Relaxed surfaces of SnNOH (Cmc21)

Miller indices refer to the conventional cell with roughly a = 3.2 Å, b = 12.8 Å, c = 4.1 Å. A slab's termination, or an adsorbate's site, needn't be the most stable one. Unless it was free, the lattice is the bulk crystal's, which may come from another functional.

A (010) slab (4 H, 4 N, 4 O and 4 Sn atoms), relaxed in r2SCAN+rVV10:
16
Lattice="3.2788 0 0 0 4.1969 0 0 0 26.4211" pbc="T T F"
H 0 0.198 7.267
O 0 1.044 7.735
Sn 1.639 1.064 9.19
N 1.639 3.157 9.514
N 0 1.06 10.63
Sn 0 3.16 10.952
O 1.639 3.196 12.404
H 1.639 2.398 13.007
H 1.639 0.3 13.414
O 1.639 1.097 14.017
Sn 0 1.061 15.469
N 0 3.158 15.791
N 1.639 1.059 16.907
Sn 1.639 3.163 17.232
O 0 3.142 18.687
H 0 2.296 19.154
